Relaxed surfaces of Mg2Br4Bi3 (P3)

Miller indices refer to the conventional cell with roughly a = 7.6 Å, c = 22.9 Å. A slab's termination, or an adsorbate's site, needn't be the most stable one. Unless it was free, the lattice is the bulk crystal's, which may come from another functional.

A (0001) slab (12 Bi, 16 Br and 8 Mg atoms), relaxed in r2SCAN+rVV10 with the first 12 atoms held:
36
Lattice="7.5894 0 0 -3.7947 6.5727 0 0 0 34.0504" pbc="T T F"
Bi 2.539 0.005 13.933
Bi 6.316 2.196 13.933
Bi 2.53 4.372 13.933
Bi 1.261 2.185 15.616
Bi -2.533 4.388 15.616
Bi 1.272 6.572 15.616
Bi 0 4.382 18.4
Bi 0 0 18.478
Bi 3.795 2.191 18.471
Bi 1.248 2.227 20.133
Bi -2.49 4.379 20.133
Bi 1.242 6.54 20.133
Br 1.902 1.096 7.23
Br 5.69 1.099 7.23
Br 0 4.382 7.233
Br 3.793 4.378 7.23
Mg 0 0 8.735
Mg 3.788 0.003 8.746
Mg 1.903 3.291 8.746
Mg 5.693 3.279 8.746
Br 0.019 2.189 10.25
Br -1.909 5.461 10.25
Br 1.889 5.495 10.25
Br 3.795 2.191 10.273
Br 1.905 1.078 23.8
Br 5.703 1.111 23.8
Br 0 4.382 23.779
Br 3.776 4.384 23.8
Mg 0 0 25.317
Mg -1.898 3.293 25.306
Mg 1.892 3.282 25.306
Mg 0.006 6.57 25.306
Br 0.002 2.194 26.82
Br 3.795 2.191 26.817
Br -1.896 5.474 26.82
Br 1.894 5.477 26.82

A (0001) slab (12 Bi, 16 Br and 8 Mg atoms), relaxed in r2SCAN+rVV10 with the first 15 atoms held:
36
Lattice="7.5894 0 0 -3.7947 6.5727 0 0 0 33.6603" pbc="T T F"
Bi 1.248 2.227 13.429
Bi -2.49 4.379 13.429
Bi 1.242 6.54 13.429
Br 1.905 1.078 17.096
Br 5.703 1.111 17.096
Br 0 4.382 17.075
Br 3.776 4.384 17.096
Mg 0 0 18.613
Mg -1.898 3.293 18.603
Mg 1.892 3.282 18.603
Mg 0.006 6.57 18.603
Br 0.002 2.194 20.117
Br 3.795 2.191 20.113
Br -1.896 5.474 20.117
Br 1.894 5.477 20.117
Bi -1.263 2.196 7.215
Bi 2.525 4.381 7.215
Bi -1.262 6.569 7.215
Bi 5.064 0.004 8.895
Bi 1.266 2.186 8.895
Bi 5.054 4.383 8.895
Bi 0 4.382 11.698
Bi 0 0 11.777
Bi 3.795 2.191 11.77
Br 1.898 1.095 23.39
Br 5.692 1.096 23.39
Br 0 4.382 23.391
Br 3.794 4.381 23.39
Mg 0 0 24.901
Mg 3.794 0 24.903
Mg -1.897 3.286 24.903
Mg 1.897 3.287 24.903
Br 0.002 2.19 26.414
Br 3.795 2.191 26.414
Br -1.899 5.476 26.414
Br 1.897 5.479 26.414
